Relaxed structures from a DFT study of Au on Al's site paired with one Al vacancy in AuAl (P21/m)

They can include metastable forms and reference structures, such as a clean host or a free molecule. Learned potentials proposed many of the starting structures, and made any amorphous part.

A periodic cell (Al46Au49), relaxed in r2SCAN:
95
Lattice="12.6613 0 0.0009 0.4934 0 -12.6877 6.084 10.2602 6.3443" pbc="T T T"
Al 13.604 0.851 -11.581
Al 7.234 0.858 -11.527
Al 3.928 2.521 -10.723
Al 10.241 2.559 -10.628
Au 14.209 2.568 -9.572
Au 5.505 4.239 -9.556
Au 5.519 0.872 -9.5
Au 11.84 0.856 -9.541
Au 7.893 2.586 -9.467
Au 11.837 4.277 -9.545
Al 3.122 0.861 -8.427
Al 9.471 0.855 -8.373
Al 3.158 4.258 -8.422
Al 9.496 4.277 -8.366
Al 12.42 2.57 -7.508
Al 6.134 5.999 -7.497
Al 12.447 5.981 -7.508
Al 6.129 2.591 -7.442
Au 2.156 2.598 -6.594
Au 14.861 5.922 -6.456
Au 8.534 5.993 -6.477
Au 8.524 9.427 -6.497
Au 8.541 2.559 -6.42
Au 14.852 9.394 -6.436
Au 4.674 0.774 -6.349
Au 10.921 7.677 -6.252
Au 10.954 0.841 -6.213
Au 4.639 4.321 -6.248
Au 10.948 4.284 -6.194
Au 17.269 7.677 -6.182
Al 7.001 0.847 -5.172
Al 13.382 0.914 -5.203
Al 7.015 4.291 -5.185
Al 13.36 7.641 -5.213
Al 7.038 7.704 -5.213
Al 13.383 4.198 -5.15
Al 10.02 9.463 -4.361
Al 10.035 2.586 -4.272
Al 16.34 5.907 -4.279
Al 9.987 6.04 -4.313
Al 16.335 9.4 -4.28
Au 3.63 2.347 -4.228
Au 11.52 0.794 -3.195
Au 11.572 4.36 -3.19
Au 5.26 7.679 -3.195
Au 11.607 7.726 -3.222
Au 7.642 9.399 -3.192
Au 13.984 9.387 -3.155
Au 13.792 2.445 -3.059
Au 7.688 2.622 -3.135
Au 5.355 4.342 -3.105
Au 13.997 5.94 -3.124
Au 7.681 6.058 -3.127
Au 5.501 0.761 -3.015
Al 2.92 4.041 -2.184
Al 9.187 0.832 -2.043
Al 9.237 4.327 -2.011
Al 15.573 7.678 -2.033
Al 9.28 7.755 -2.024
Al 12.155 2.55 -1.11
Al 5.896 2.558 -1.141
Al 5.889 6.017 -1.109
Al 12.178 6.025 -1.133
Al 12.259 9.334 -1.149
Al 5.906 9.411 -1.148
Au 1.933 2.563 -0.164
Au 14.619 5.945 -0.17
Au 8.278 2.556 -0.094
Au 8.296 6.021 -0.091
Au 8.31 9.432 -0.12
Au 14.636 9.407 -0.099
Au 4.339 0.859 0.012
Au 4.344 4.249 0.047
Au 10.665 0.836 0.126
Au 10.68 4.288 0.146
Au 17.042 7.713 0.131
Au 10.695 7.745 0.182
Al 6.765 4.284 1.13
Al 13.108 4.286 1.127
Al 13.128 7.663 1.136
Al 6.819 7.75 1.189
Al 16.07 5.935 1.995
Al 9.771 6.031 2.08
Al 16.093 9.338 2.054
Al 9.676 9.778 2.144
Au 5.019 7.623 3.136
Au 11.289 7.833 3.115
Au 7.408 5.979 3.199
Au 13.703 5.984 3.191
Au 13.796 9.278 3.212
Au 7.367 9.536 3.213
Al 15.355 7.608 4.341
Al 8.943 7.819 4.251
Al 5.615 9.393 5.197
Al 11.964 9.366 5.258

A periodic cell (Al46Au49), relaxed in r2SCAN:
95
Lattice="12.6613 0 0.0009 0.4934 0 -12.6877 6.084 10.2602 6.3443" pbc="T T T"
Al 7.252 0.858 -11.551
Al 13.586 0.856 -11.591
Al 3.919 2.539 -10.706
Al 10.23 2.561 -10.649
Au 5.521 4.239 -9.551
Au 5.517 0.869 -9.532
Au 11.84 0.875 -9.543
Au 14.231 2.519 -9.54
Au 7.894 2.557 -9.469
Au 11.846 4.245 -9.549
Al 3.171 0.815 -8.367
Al 9.491 0.852 -8.371
Al 3.16 4.222 -8.413
Al 9.487 4.275 -8.391
Al 6.102 2.529 -7.45
Al 12.424 2.563 -7.484
Al 6.136 6.003 -7.506
Al 12.445 5.978 -7.536
Au 2.161 2.544 -6.557
Au 14.855 5.94 -6.482
Au 8.532 5.992 -6.493
Au 8.533 9.425 -6.503
Au 8.527 2.558 -6.435
Au 14.858 9.381 -6.437
Au 4.647 4.311 -6.279
Au 4.659 0.78 -6.21
Au 10.961 0.831 -6.203
Au 10.933 4.299 -6.215
Au 10.922 7.655 -6.236
Au 17.259 7.667 -6.202
Al 13.39 0.886 -5.162
Al 13.363 4.217 -5.196
Al 7.005 4.306 -5.184
Al 13.356 7.644 -5.195
Al 7.034 7.708 -5.239
Al 7.003 0.833 -5.148
Al 10.014 2.6 -4.294
Al 16.336 5.894 -4.317
Al 9.976 6.057 -4.304
Al 10.023 9.425 -4.344
Al 16.344 9.398 -4.283
Au 3.673 2.52 -4.2
Au 11.509 0.828 -3.2
Au 7.662 2.62 -3.151
Au 11.548 4.367 -3.206
Au 5.256 7.662 -3.209
Au 11.612 7.716 -3.182
Au 7.642 9.42 -3.201
Au 5.4 0.679 -3.054
Au 13.76 2.562 -3.071
Au 5.4 4.425 -3.056
Au 13.989 5.952 -3.136
Au 7.698 6.114 -3.124
Au 13.985 9.405 -3.146
Al 2.951 0.856 -2.249
Al 2.934 4.159 -2.15
Al 9.179 0.848 -2.044
Al 9.218 4.347 -2.017
Al 15.575 7.687 -2.047
Al 9.271 7.807 -1.983
Al 5.904 2.556 -1.172
Al 5.928 9.42 -1.154
Al 12.126 2.574 -1.104
Al 12.19 6.021 -1.131
Al 5.917 6.053 -1.075
Al 12.213 9.394 -1.134
Au 1.947 2.548 -0.189
Au 14.628 5.968 -0.16
Au 8.289 2.565 -0.119
Au 8.306 6.032 -0.065
Au 14.631 9.412 -0.116
Au 4.349 0.865 0.041
Au 8.324 9.456 -0.038
Au 10.664 0.833 0.118
Au 4.367 4.26 0.055
Au 10.682 4.317 0.142
Au 17.047 7.735 0.127
Au 10.707 7.742 0.182
Al 6.785 4.276 1.146
Al 13.119 4.264 1.125
Al 13.121 7.685 1.144
Al 6.825 7.771 1.178
Al 16.093 5.93 1.998
Al 9.81 6.061 2.087
Al 16.08 9.358 2.055
Au 5.009 7.636 3.13
Au 11.351 7.799 3.136
Au 13.734 5.929 3.175
Au 7.422 6.003 3.198
Au 13.777 9.318 3.205
Au 7.321 9.446 3.212
Al 9.025 7.827 4.201
Al 15.333 7.617 4.312
Al 5.592 9.38 5.191
Al 11.973 9.334 5.253

A periodic cell (Al46Au49), relaxed in r2SCAN:
95
Lattice="12.6613 0 0.0009 0.4934 0 -12.6877 6.084 10.2602 6.3443" pbc="T T T"
Al 0.973 0.83 -11.543
Al 10.24 2.537 -10.624
Al 3.902 2.563 -10.633
Au 7.871 2.589 -9.565
Au 5.51 4.277 -9.564
Au 5.502 0.848 -9.522
Au 11.838 0.848 -9.523
Au 14.204 2.571 -9.486
Au 11.829 4.262 -9.532
Al 3.104 0.862 -8.375
Al 9.407 0.863 -8.404
Al 3.139 4.278 -8.393
Al 9.463 4.254 -8.392
Al 6.163 2.559 -7.539
Al 12.47 2.568 -7.473
Al 6.142 5.965 -7.516
Al 12.437 6.021 -7.449
Au 8.555 2.566 -6.452
Au 8.567 5.985 -6.481
Au 14.857 5.989 -6.451
Au 8.47 9.305 -6.475
Au 14.908 9.502 -6.475
Au 2.199 2.588 -6.427
Au 4.606 0.871 -6.283
Au 10.946 0.861 -6.252
Au 4.619 4.251 -6.256
Au 11.005 7.851 -6.302
Au 10.948 4.27 -6.23
Au 17.278 7.639 -6.197
Al 13.385 7.824 -5.259
Al 7.034 0.849 -5.245
Al 13.359 0.848 -5.208
Al 7.021 4.283 -5.236
Al 13.348 4.289 -5.181
Al 7.024 7.632 -5.174
Al 3.729 2.566 -4.296
Al 10.062 2.564 -4.297
Al 10.025 5.997 -4.334
Al 16.317 5.979 -4.303
Al 9.973 9.358 -4.25
Al 16.304 9.42 -4.304
Au 5.276 0.768 -3.321
Au 7.698 2.583 -3.253
Au 11.618 0.848 -3.177
Au 5.275 4.332 -3.235
Au 11.612 4.288 -3.172
Au 5.248 7.696 -3.191
Au 11.611 7.682 -3.224
Au 13.954 9.397 -3.185
Au 14.017 2.543 -3.126
Au 7.662 5.954 -3.142
Au 13.988 5.975 -3.141
Au 7.629 9.384 -3.128
Al 9.245 0.881 -2.062
Al 15.55 7.724 -2.052
Al 3.01 0.872 -2.008
Al 9.23 4.234 -2.006
Al 2.954 4.272 -2.035
Al 9.232 7.652 -2.041
Al 12.195 6.032 -1.153
Al 12.228 9.414 -1.168
Au 5.83 2.42 -1.085
Al 12.193 2.588 -1.13
Al 5.861 5.904 -1.143
Al 5.868 9.387 -1.128
Au 8.438 2.47 -0.093
Au 1.924 2.603 -0.117
Au 8.252 5.915 -0.07
Au 14.571 6.061 -0.12
Au 8.274 9.372 -0.125
Au 14.632 9.396 -0.106
Au 10.754 0.818 0.12
Au 10.721 4.34 0.147
Au 10.677 7.715 0.114
Au 17.03 7.665 0.114
Au 4.239 4.374 0.215
Au 4.148 0.752 0.307
Al 6.702 4.026 0.994
Al 6.775 7.675 1.149
Al 13.132 4.322 1.171
Al 13.065 7.728 1.169
Al 9.726 9.382 2.019
Al 16.112 9.407 2.044
Al 9.783 6.023 2.064
Al 16.053 6.024 2.078
Au 7.399 5.955 3.145
Au 5.036 7.702 3.147
Au 13.706 6.012 3.234
Au 11.343 7.745 3.224
Au 13.746 9.403 3.18
Au 7.415 9.465 3.221
Al 8.953 7.683 4.277
Al 15.314 7.723 4.347
Al 5.605 9.347 5.204
Al 12.057 9.804 5.287

A periodic cell (Al46Au49), relaxed in r2SCAN:
95
Lattice="12.6613 0 0.0009 0.4934 0 -12.6877 6.084 10.2602 6.3443" pbc="T T T"
Al 0.955 0.818 -11.572
Al 7.233 0.955 -11.638
Al 3.936 2.566 -10.704
Al 10.234 2.566 -10.657
Au 5.521 0.859 -9.566
Au 14.216 2.565 -9.562
Au 5.521 4.272 -9.566
Au 11.843 0.874 -9.546
Au 7.883 2.565 -9.477
Au 11.843 4.257 -9.546
Al 3.148 0.868 -8.443
Al 9.474 0.87 -8.377
Al 3.148 4.263 -8.443
Al 9.474 4.261 -8.377
Al 6.131 2.565 -7.476
Al 12.424 2.565 -7.494
Al 6.157 5.992 -7.511
Al 12.475 5.978 -7.515
Au 2.16 2.565 -6.562
Au 14.87 5.93 -6.466
Au 8.527 9.372 -6.509
Au 8.532 2.566 -6.396
Au 8.518 5.93 -6.445
Au 14.86 9.391 -6.412
Au 4.641 0.818 -6.308
Au 4.642 4.313 -6.309
Au 10.95 0.823 -6.214
Au 10.95 4.308 -6.214
Au 10.926 7.627 -6.221
Au 17.269 7.638 -6.18
Al 13.36 0.915 -5.189
Al 13.361 4.216 -5.189
Al 13.374 7.636 -5.2
Al 7.038 7.676 -5.204
Al 6.958 0.881 -5.138
Al 6.958 4.25 -5.138
Al 10.026 9.418 -4.372
Al 10.029 2.566 -4.279
Al 16.37 5.835 -4.295
Al 9.975 6.028 -4.276
Al 16.356 9.393 -4.275
Au 3.694 2.566 -4.198
Au 11.537 0.789 -3.187
Au 11.538 4.342 -3.187
Au 5.253 7.653 -3.202
Au 11.625 7.715 -3.213
Au 7.646 9.404 -3.175
Au 13.987 9.425 -3.189
Au 7.651 2.566 -3.115
Au 13.755 2.565 -3.073
Au 14.009 5.918 -3.127
Au 7.681 6.069 -3.104
Au 5.414 0.754 -2.982
Au 5.414 4.377 -2.981
Al 2.96 0.996 -2.114
Al 2.96 4.135 -2.114
Al 15.559 7.702 -2.056
Al 9.188 0.838 -2.01
Al 9.188 4.294 -2.01
Al 9.276 7.753 -2.014
Al 5.897 9.413 -1.172
Al 12.24 9.4 -1.167
Al 12.134 2.566 -1.082
Al 5.867 6.013 -1.051
Al 12.183 6.047 -1.146
Au 14.612 6.019 -0.165
Au 1.942 2.566 -0.148
Au 8.347 2.566 -0.125
Au 8.283 6.001 -0.069
Au 8.292 9.461 -0.122
Au 14.602 9.461 -0.101
Au 10.702 0.799 0.134
Au 4.357 0.907 0.067
Au 4.357 4.224 0.067
Au 10.702 4.333 0.134
Au 17.01 7.764 0.124
Au 10.692 7.753 0.163
Al 6.74 4.176 1.049
Al 13.123 4.313 1.117
Al 13.121 7.716 1.14
Al 6.797 7.756 1.143
Al 16.11 5.973 1.973
Al 9.793 9.556 2.048
Al 9.779 5.999 2.069
Al 16.058 9.364 2.068
Au 5.048 7.677 3.13
Au 11.337 7.739 3.143
Au 7.41 5.966 3.154
Au 13.73 5.988 3.169
Au 13.765 9.322 3.241
Au 7.431 9.473 3.217
Al 15.36 7.639 4.33
Al 8.982 7.689 4.287
Al 5.605 9.345 5.197
Al 11.951 9.379 5.294

A periodic cell (Al46Au49), relaxed in r2SCAN:
95
Lattice="12.6613 0 0.0009 0.4934 0 -12.6877 6.084 10.2602 6.3443" pbc="T T T"
Al 7.161 0.876 -11.75
Al 0.99 0.846 -11.549
Al 3.897 2.579 -10.667
Al 10.311 2.565 -10.6
Au 5.498 0.853 -9.557
Au 7.886 2.531 -9.595
Au 5.512 4.284 -9.556
Au 11.855 0.829 -9.53
Au 14.202 2.58 -9.503
Au 11.84 4.313 -9.522
Al 9.466 0.846 -8.391
Al 3.116 0.855 -8.418
Al 9.451 4.246 -8.406
Al 3.135 4.274 -8.374
Al 6.151 2.558 -7.54
Al 12.479 2.564 -7.493
Al 6.108 5.949 -7.509
Al 12.422 6.055 -7.44
Au 8.536 2.534 -6.474
Au 8.526 5.935 -6.498
Au 8.485 9.326 -6.481
Au 2.212 2.551 -6.444
Au 14.844 6.018 -6.435
Au 14.9 9.466 -6.436
Au 4.611 0.863 -6.294
Au 10.957 0.876 -6.231
Au 4.602 4.235 -6.237
Au 10.943 4.245 -6.245
Au 17.272 7.658 -6.217
Au 10.92 7.75 -6.229
Al 13.305 7.825 -5.292
Al 6.99 0.833 -5.209
Al 13.36 0.855 -5.192
Al 7.022 4.246 -5.227
Al 13.36 4.268 -5.212
Al 7.018 7.629 -5.202
Al 3.728 2.522 -4.287
Al 10.032 2.562 -4.298
Al 10.018 5.977 -4.349
Al 16.33 5.987 -4.306
Al 9.966 9.335 -4.269
Al 16.342 9.393 -4.303
Au 5.27 4.307 -3.255
Au 5.283 0.805 -3.202
Au 11.607 0.85 -3.18
Au 7.689 2.552 -3.219
Au 11.619 4.283 -3.201
Au 7.661 5.959 -3.161
Au 13.991 5.969 -3.172
Au 5.262 7.68 -3.179
Au 11.611 7.669 -3.198
Au 13.958 9.426 -3.188
Au 14.023 2.549 -3.12
Au 7.627 9.376 -3.142
Al 15.536 7.726 -2.062
Al 3.003 0.843 -2.004
Al 9.225 0.864 -2.028
Al 9.247 4.241 -2.045
Al 2.967 4.29 -2.028
Al 9.216 7.661 -2.042
Al 5.865 5.882 -1.17
Al 12.212 6.031 -1.157
Al 12.224 9.405 -1.165
Al 12.189 2.598 -1.148
Al 5.881 9.393 -1.117
Au 5.822 2.53 -1.041
Au 1.932 2.619 -0.137
Au 8.469 2.554 -0.058
Au 8.262 5.929 -0.101
Au 14.561 6.098 -0.116
Au 8.291 9.401 -0.101
Au 14.631 9.406 -0.093
Au 10.767 0.835 0.124
Au 10.73 4.349 0.125
Au 10.674 7.711 0.101
Au 17.044 7.654 0.097
Au 4.187 0.708 0.269
Au 4.21 4.438 0.252
Al 6.703 4.155 1.038
Al 6.778 7.68 1.134
Al 13.129 4.342 1.161
Al 13.057 7.756 1.187
Al 9.768 6.031 2.049
Al 9.804 9.405 2.046
Al 16.106 9.407 2.037
Al 16.036 6.051 2.102
Au 7.403 5.995 3.17
Au 13.714 6.009 3.248
Au 5.025 7.709 3.151
Au 11.358 7.707 3.212
Au 7.416 9.436 3.198
Au 13.726 9.43 3.208
Al 9.004 7.706 4.295
Al 15.285 7.753 4.34
Al 5.62 9.365 5.199

A periodic cell (Al46Au49), relaxed in r2SCAN:
95
Lattice="12.6613 0 0.0009 0.4934 0 -12.6877 6.084 10.2602 6.3443" pbc="T T T"
Al 13.591 0.843 -11.559
Al 7.266 0.851 -11.552
Al 3.943 2.563 -10.672
Al 10.251 2.56 -10.635
Au 11.85 0.859 -9.556
Au 14.22 2.577 -9.552
Au 5.52 0.871 -9.53
Au 7.889 2.557 -9.467
Au 11.842 4.247 -9.499
Au 5.509 4.27 -9.526
Al 3.147 0.856 -8.425
Al 9.488 0.862 -8.368
Al 3.14 4.263 -8.363
Al 9.47 4.273 -8.378
Al 6.138 6.036 -7.503
Al 12.462 5.987 -7.481
Al 12.452 2.477 -7.437
Al 6.102 2.598 -7.449
Au 2.173 2.509 -6.602
Au 8.54 6.002 -6.479
Au 14.878 5.986 -6.457
Au 8.549 9.433 -6.478
Au 8.51 2.594 -6.427
Au 14.86 9.361 -6.446
Au 4.651 0.813 -6.292
Au 10.877 0.852 -6.211
Au 10.954 4.269 -6.228
Au 4.657 4.364 -6.233
Au 10.935 7.683 -6.213
Au 17.287 7.713 -6.199
Al 7 0.847 -5.182
Al 13.409 4.154 -5.223
Al 7.025 4.318 -5.164
Al 7.033 7.724 -5.209
Al 13.36 7.656 -5.175
Al 10.047 2.547 -4.29
Al 16.356 5.941 -4.288
Al 9.967 6.039 -4.311
Al 10.021 9.429 -4.315
Al 16.33 9.41 -4.285
Au 3.567 2.499 -4.233
Au 11.562 0.785 -3.207
Au 11.538 4.364 -3.235
Au 5.254 7.713 -3.167
Au 11.608 7.706 -3.197
Au 7.641 9.395 -3.164
Au 5.392 0.744 -3.051
Au 7.668 2.567 -3.144
Au 13.718 2.598 -3.089
Au 5.37 4.362 -3.087
Au 13.988 5.932 -3.147
Au 7.667 6.076 -3.123
Au 13.974 9.422 -3.138
Al 2.855 0.964 -2.15
Al 2.928 4.141 -2.146
Al 15.548 7.682 -2.053
Al 9.197 0.828 -2.036
Al 9.222 4.309 -2.049
Al 9.261 7.742 -1.983
Al 12.2 5.98 -1.151
Al 5.923 2.57 -1.136
Al 12.156 2.551 -1.103
Al 5.895 6.03 -1.096
Al 12.203 9.348 -1.139
Al 5.924 9.52 -1.074
Au 14.635 5.934 -0.17
Au 1.948 2.562 -0.118
Au 8.292 2.588 -0.092
Au 8.294 5.983 -0.089
Au 14.594 9.385 -0.12
Au 8.315 9.478 -0.145
Au 4.363 0.86 0.041
Au 10.671 0.823 0.093
Au 4.362 4.264 0.072
Au 10.685 4.279 0.129
Au 17.036 7.736 0.098
Au 10.712 7.66 0.176
Al 13.092 4.284 1.137
Al 13.146 7.635 1.138
Al 6.823 7.803 1.118
Al 6.762 4.283 1.165
Al 16.087 5.967 2.007
Al 16.094 9.381 2.021
Al 9.732 9.54 2.018
Al 9.769 5.972 2.077
Au 5.037 7.681 3.109
Au 11.329 7.745 3.122
Au 7.407 6.003 3.193
Au 13.721 5.972 3.2
Au 13.777 9.325 3.193
Au 7.4 9.417 3.176
Al 15.366 7.648 4.299
Al 8.996 7.738 4.289
Al 11.985 9.342 5.239
Al 5.648 9.402 5.178

A periodic cell (Al46Au49), relaxed in r2SCAN:
95
Lattice="12.6613 0 0.0009 0.4934 0 -12.6877 6.084 10.2602 6.3443" pbc="T T T"
Al 13.596 0.841 -11.558
Al 7.243 0.875 -11.514
Al 3.981 2.566 -10.678
Al 10.248 2.566 -10.635
Au 14.215 2.566 -9.553
Au 5.524 0.859 -9.508
Au 11.831 0.866 -9.535
Au 7.872 2.566 -9.458
Au 5.524 4.273 -9.508
Au 11.831 4.266 -9.535
Al 3.182 0.893 -8.406
Al 9.46 0.883 -8.356
Al 3.182 4.239 -8.407
Al 9.46 4.248 -8.356
Al 12.406 2.566 -7.49
Al 6.102 5.921 -7.457
Al 12.442 6.01 -7.513
Au 2.146 2.566 -6.581
Au 14.853 5.984 -6.492
Au 8.544 9.436 -6.511
Au 8.602 2.566 -6.423
Au 8.515 5.951 -6.438
Au 14.857 9.409 -6.429
Au 4.646 0.928 -6.282
Au 4.647 4.203 -6.283
Au 10.963 0.81 -6.204
Au 10.963 4.322 -6.204
Au 10.928 7.69 -6.218
Au 17.267 7.7 -6.201
Al 13.385 0.895 -5.194
Al 6.968 0.959 -5.236
Al 6.968 4.174 -5.236
Al 13.385 4.238 -5.194
Al 7.042 7.721 -5.229
Al 13.366 7.679 -5.183
Al 16.368 5.863 -4.369
Al 10.013 2.566 -4.276
Al 10.001 6.046 -4.294
Al 16.325 9.396 -4.258
Al 10.011 9.455 -4.333
Au 3.605 2.567 -4.2
Au 11.541 0.79 -3.203
Au 11.541 4.342 -3.203
Au 13.987 5.949 -3.157
Au 7.688 6.062 -3.169
Au 5.257 7.655 -3.223
Au 11.61 7.743 -3.194
Au 7.65 9.431 -3.154
Au 5.399 0.74 -3.067
Au 7.657 2.566 -3.115
Au 13.735 2.566 -3.059
Au 5.399 4.392 -3.066
Au 13.979 9.413 -3.116
Al 2.923 0.96 -2.149
Al 2.922 4.172 -2.149
Al 15.566 7.676 -2.05
Al 9.206 0.825 -2.028
Al 9.206 4.307 -2.028
Al 9.262 7.735 -2.03
Al 12.207 6.013 -1.161
Al 5.864 9.382 -1.17
Al 5.924 2.566 -1.131
Al 12.126 2.566 -1.075
Al 5.906 6.032 -1.103
Al 12.186 9.471 -1.113
Au 14.628 5.956 -0.167
Au 1.943 2.566 -0.133
Au 8.305 2.566 -0.068
Au 8.28 5.983 -0.085
Au 8.275 9.409 -0.149
Au 14.599 9.442 -0.093
Au 10.685 0.8 0.133
Au 4.361 0.866 0.052
Au 4.361 4.266 0.052
Au 10.686 4.332 0.133
Au 10.69 7.692 0.141
Au 17.011 7.702 0.127
Al 13.103 4.291 1.13
Al 13.126 7.672 1.115
Al 6.75 4.257 1.174
Al 6.789 7.713 1.16
Al 16.095 5.937 2.011
Al 9.791 9.528 1.975
Al 9.748 5.996 2.086
Al 16.085 9.346 2.05
Au 5.034 7.649 3.149
Au 11.341 7.736 3.121
Au 7.402 5.979 3.227
Au 13.734 5.961 3.19
Au 13.772 9.33 3.175
Au 7.41 9.443 3.186
Al 8.989 7.716 4.292
Al 15.347 7.657 4.314
Al 5.629 9.379 5.182
Al 11.99 9.36 5.241

A periodic cell (Al46Au49), relaxed in r2SCAN:
95
Lattice="12.6613 0 0.0009 0.4934 0 -12.6877 6.084 10.2602 6.3443" pbc="T T T"
Al 13.614 0.842 -11.531
Al 3.803 2.563 -10.617
Al 10.186 2.562 -10.615
Au 11.82 0.85 -9.538
Au 5.515 0.876 -9.54
Au 14.172 2.564 -9.454
Au 5.514 4.252 -9.539
Au 11.819 4.276 -9.539
Au 7.902 2.564 -9.378
Al 9.463 0.812 -8.38
Al 3.119 0.853 -8.369
Al 3.118 4.275 -8.368
Al 9.463 4.315 -8.38
Al 6.121 2.564 -7.459
Al 12.459 2.563 -7.461
Al 6.157 5.955 -7.536
Al 12.436 6.018 -7.459
Au 8.573 6.011 -6.463
Au 14.848 6.018 -6.468
Au 8.499 9.365 -6.467
Au 14.891 9.477 -6.5
Au 2.204 2.563 -6.415
Au 8.55 2.563 -6.429
Au 4.601 0.841 -6.253
Au 4.601 4.287 -6.253
Au 10.977 7.802 -6.26
Au 10.951 0.856 -6.231
Au 10.951 4.269 -6.23
Au 17.296 7.639 -6.234
Al 7.035 0.809 -5.254
Al 7.035 4.319 -5.254
Al 13.361 0.834 -5.192
Al 13.361 4.293 -5.192
Al 7.021 7.678 -5.185
Al 13.373 7.815 -5.241
Al 3.744 2.565 -4.292
Al 10.087 2.562 -4.305
Al 10.035 5.995 -4.315
Al 16.282 6.036 -4.322
Al 9.98 9.387 -4.254
Al 16.307 9.395 -4.325
Au 5.265 0.729 -3.324
Au 7.719 2.564 -3.313
Au 5.265 4.402 -3.326
Au 11.621 0.84 -3.174
Au 11.62 4.287 -3.175
Au 7.666 5.98 -3.17
Au 5.249 7.687 -3.172
Au 11.611 7.692 -3.215
Au 13.967 9.393 -3.19
Au 14.029 2.565 -3.13
Au 13.984 5.957 -3.131
Au 7.625 9.385 -3.122
Al 15.547 7.707 -2.053
Al 2.993 0.853 -2.028
Al 9.23 0.9 -2.037
Al 9.231 4.23 -2.039
Al 2.994 4.275 -2.026
Al 9.234 7.666 -2.026
Au 5.788 2.568 -1.287
Al 12.241 9.433 -1.191
Al 12.181 2.563 -1.147
Al 5.928 5.743 -1.101
Al 12.193 6.016 -1.14
Al 5.859 9.367 -1.116
Au 8.314 5.909 -0.156
Au 1.913 2.563 -0.148
Au 8.382 2.567 -0.102
Au 14.583 6.024 -0.122
Au 8.271 9.37 -0.124
Au 14.657 9.376 -0.118
Au 10.715 0.824 0.134
Au 10.716 4.303 0.134
Au 17.062 7.584 0.084
Au 10.719 7.749 0.111
Au 4.237 0.785 0.266
Au 4.234 4.342 0.27
Al 6.796 7.573 1.102
Al 6.087 2.562 1.183
Al 13.121 4.285 1.156
Al 13.105 7.71 1.161
Al 9.73 5.993 2.019
Al 9.706 9.352 2.022
Al 16.119 9.393 2.03
Al 16.063 6.001 2.092
Au 5.033 7.696 3.129
Au 7.39 5.994 3.153
Au 13.707 6.002 3.223
Au 11.334 7.702 3.174
Au 7.407 9.431 3.211
Au 13.75 9.41 3.175
Al 8.97 7.681 4.29
Al 15.316 7.721 4.318
Al 5.617 9.371 5.203
Al 12.012 9.639 5.241

A periodic cell (Al46Au49), relaxed in r2SCAN:
95
Lattice="12.6613 0 0.0009 0.4934 0 -12.6877 6.084 10.2602 6.3443" pbc="T T T"
Al 7.055 0.856 -11.678
Al 0.999 0.855 -11.498
Al 3.895 2.537 -10.688
Al 10.262 2.556 -10.623
Au 5.462 0.855 -9.609
Au 7.864 2.558 -9.56
Au 5.508 4.281 -9.561
Au 11.837 0.854 -9.508
Au 14.194 2.608 -9.482
Au 11.832 4.289 -9.547
Al 3.083 0.854 -8.432
Al 9.438 0.855 -8.378
Al 3.146 4.292 -8.392
Al 9.458 4.261 -8.419
Al 6.146 2.608 -7.523
Al 12.453 2.581 -7.472
Al 6.115 5.947 -7.513
Al 12.415 6.043 -7.488
Au 2.203 2.579 -6.467
Au 8.553 2.609 -6.472
Au 8.483 5.897 -6.465
Au 8.583 9.473 -6.497
Au 4.626 0.855 -6.368
Au 14.813 6.049 -6.417
Au 14.961 9.483 -6.425
Au 10.949 0.854 -6.231
Au 4.576 4.273 -6.232
Au 10.954 4.291 -6.234
Au 17.291 7.653 -6.221
Au 10.787 7.593 -6.121
Al 7.065 0.855 -5.293
Al 13.254 7.865 -5.334
Al 13.373 0.855 -5.206
Al 6.973 4.236 -5.181
Al 13.363 4.256 -5.173
Al 7.067 7.688 -5.213
Al 3.683 2.55 -4.318
Al 10.03 2.57 -4.306
Al 9.981 5.929 -4.266
Al 16.335 5.955 -4.289
Al 9.979 9.434 -4.344
Al 16.346 9.414 -4.279
Au 5.32 0.855 -3.411
Au 11.609 0.855 -3.184
Au 7.68 2.543 -3.19
Au 5.261 4.272 -3.179
Au 11.62 4.255 -3.171
Au 13.982 5.96 -3.169
Au 5.254 7.681 -3.204
Au 11.593 7.688 -3.217
Au 13.948 9.412 -3.217
Au 14.05 2.441 -3.093
Au 7.638 5.971 -3.129
Au 7.616 9.36 -3.14
Al 15.542 7.708 -2.075
Al 9.261 0.855 -2.046
Al 2.917 4.242 -2.028
Al 9.207 4.229 -2.011
Al 9.23 7.678 -2.047
Al 3.295 0.855 -1.792
Al 12.199 6.022 -1.168
Al 12.23 9.362 -1.179
Al 12.221 2.575 -1.136
Al 5.838 5.927 -1.144
Al 5.877 9.388 -1.129
Au 5.632 2.296 -0.956
Au 2.006 2.497 -0.153
Au 8.382 2.488 -0.081
Au 8.236 5.922 -0.074
Au 14.567 6.074 -0.12
Au 8.287 9.391 -0.123
Au 14.637 9.361 -0.128
Au 10.771 0.856 0.14
Au 10.715 4.316 0.122
Au 10.661 7.697 0.113
Au 17.037 7.68 0.11
Au 4.211 4.376 0.223
Al 6.677 4.106 1.01
Al 13.152 4.282 1.132
Al 6.786 7.714 1.171
Al 13.057 7.734 1.164
Al 9.766 9.421 2.027
Al 16.114 9.399 2.039
Al 9.758 6.014 2.054
Al 16.065 6.041 2.079
Au 7.404 6.009 3.174
Au 13.722 6 3.215
Au 5.042 7.714 3.172
Au 11.344 7.698 3.166
Au 13.764 9.428 3.155
Au 7.472 9.528 3.251
Al 9 7.728 4.316
Al 15.29 7.741 4.333
Al 5.643 9.395 5.207
Au 11.717 9.674 5.39
